Relaxed structures: Ca(001) on V-ended V2AlC(0001) (211 MAX structure)

The metal film is strained to fit the substrate, and the learned potential PET-MAD placed it. DFT then relaxed the substrate's upper half and the film's two nearest planes, with the rest of the film rigid.

The strained film alone (24 Ca atoms), relaxed in r2SCAN+rVV10:
24
Lattice="-8.6399 0 0 2.88 -9.9765 0 0 0 33.489" pbc="T T F"
Ca -5.953 -8.587 19.502
Ca -0.622 -6.822 19.501
Ca -4.035 -5.266 19.501
Ca -7.343 -3.495 19.5
Ca -2.113 -1.939 19.5
Ca -5.422 -0.17 19.502
Ca 0.073 -9.368 22.297
Ca -3.287 -7.705 22.306
Ca -6.648 -6.042 22.298
Ca -1.368 -4.38 22.305
Ca -4.728 -2.717 22.297
Ca -8.088 -1.054 22.305
Ca -5.928 -8.537 25.188
Ca -0.648 -6.874 25.188
Ca -4.008 -5.211 25.188
Ca -7.368 -3.548 25.188
Ca -2.088 -1.885 25.188
Ca -5.448 -0.223 25.188
Ca 0.072 -9.368 27.962
Ca -3.288 -7.705 27.962
Ca -6.648 -6.042 27.962
Ca -1.368 -4.38 27.962
Ca -4.728 -2.717 27.962
Ca -8.088 -1.054 27.962

The substrate's slab alone (24 Al, 24 C and 48 V atoms), relaxed in r2SCAN+rVV10:
96
Lattice="-8.6399 0 0 2.88 -9.9765 0 0 0 33.489" pbc="T T F"
Al -5.759 -8.315 5.5
Al -2.879 -8.315 5.5
Al 0.001 -8.315 5.5
Al -4.319 -5.821 5.5
Al -1.439 -5.821 5.5
Al 1.441 -5.821 5.5
Al -5.759 -3.327 5.5
Al -2.879 -3.327 5.5
Al 0.001 -3.327 5.5
Al -7.199 -0.833 5.5
Al -4.319 -0.833 5.5
Al -1.439 -0.833 5.5
V -4.32 -9.145 7.651
V -1.44 -9.145 7.651
V 1.44 -9.145 7.651
V -5.76 -6.651 7.651
V -2.88 -6.651 7.651
V 0 -6.651 7.651
V -7.2 -4.157 7.651
V -4.32 -4.157 7.651
V -1.44 -4.157 7.651
V -5.76 -1.663 7.651
V -2.88 -1.663 7.651
V 0 -1.663 7.651
C -4.32 -7.482 8.779
C -1.44 -7.482 8.779
C 1.44 -7.482 8.779
C -5.76 -4.988 8.779
C -2.88 -4.988 8.779
C 0 -4.988 8.779
C -7.2 -2.494 8.779
C -4.32 -2.494 8.779
C -1.44 -2.494 8.779
C -5.76 0 8.779
C -2.88 0 8.779
C 0 0 8.779
V -5.76 -8.314 9.905
V -2.88 -8.314 9.905
V 0 -8.314 9.905
V -4.32 -5.82 9.905
V -1.44 -5.82 9.905
V 1.44 -5.82 9.905
V -5.76 -3.326 9.905
V -2.88 -3.326 9.905
V 0 -3.326 9.905
V -7.2 -0.831 9.905
V -4.32 -0.831 9.905
V -1.44 -0.831 9.905
Al -4.32 -9.145 12.056
Al -1.44 -9.145 12.056
Al 1.44 -9.145 12.056
Al -5.76 -6.651 12.056
Al -2.88 -6.651 12.056
Al 0 -6.651 12.056
Al -7.2 -4.157 12.056
Al -4.32 -4.157 12.056
Al -1.44 -4.157 12.056
Al -5.76 -1.663 12.056
Al -2.88 -1.663 12.056
Al 0 -1.663 12.056
V -5.762 -8.315 14.214
V -2.882 -8.315 14.214
V -0.002 -8.315 14.214
V -4.322 -5.821 14.214
V -1.442 -5.821 14.214
V 1.438 -5.821 14.214
V -5.762 -3.327 14.214
V -2.882 -3.327 14.214
V -0.002 -3.327 14.214
V -7.202 -0.833 14.214
V -4.322 -0.833 14.214
V -1.442 -0.833 14.214
C -4.322 -7.484 15.363
C -1.442 -7.484 15.363
C 1.438 -7.484 15.363
C -5.762 -4.99 15.363
C -2.882 -4.99 15.363
C -0.002 -4.99 15.363
C -7.202 -2.496 15.363
C -4.322 -2.496 15.363
C -1.442 -2.496 15.363
C -5.762 -0.002 15.363
C -2.882 -0.002 15.363
C -0.002 -0.002 15.363
V -4.322 -9.148 16.409
V -1.442 -9.148 16.409
V 1.438 -9.148 16.409
V -5.762 -6.653 16.409
V -2.882 -6.653 16.409
V -0.002 -6.653 16.409
V -7.202 -4.159 16.409
V -4.322 -4.159 16.409
V -1.442 -4.159 16.409
V -5.762 -1.665 16.409
V -2.882 -1.665 16.409
V -0.002 -1.665 16.409

The strained film alone (24 Ca atoms), relaxed in r2SCAN+rVV10:
24
Lattice="-8.6399 0 0 2.88 -9.9765 0 0 0 33.489" pbc="T T F"
Ca -5.924 -8.509 18.424
Ca -0.644 -6.846 18.424
Ca -4.004 -5.184 18.424
Ca -7.364 -3.521 18.424
Ca -2.084 -1.858 18.424
Ca -5.444 -0.195 18.424
Ca 0.074 -9.341 21.249
Ca -3.286 -7.679 21.249
Ca -6.646 -6.016 21.249
Ca -1.366 -4.353 21.249
Ca -4.726 -2.691 21.249
Ca -8.086 -1.028 21.249
Ca -5.926 -8.511 24.161
Ca -0.646 -6.848 24.161
Ca -4.006 -5.186 24.161
Ca -7.366 -3.523 24.161
Ca -2.086 -1.86 24.161
Ca -5.446 -0.197 24.161
Ca 0.074 -9.342 26.935
Ca -3.286 -7.68 26.935
Ca -6.646 -6.017 26.935
Ca -1.366 -4.354 26.935
Ca -4.726 -2.691 26.935
Ca -8.086 -1.029 26.935
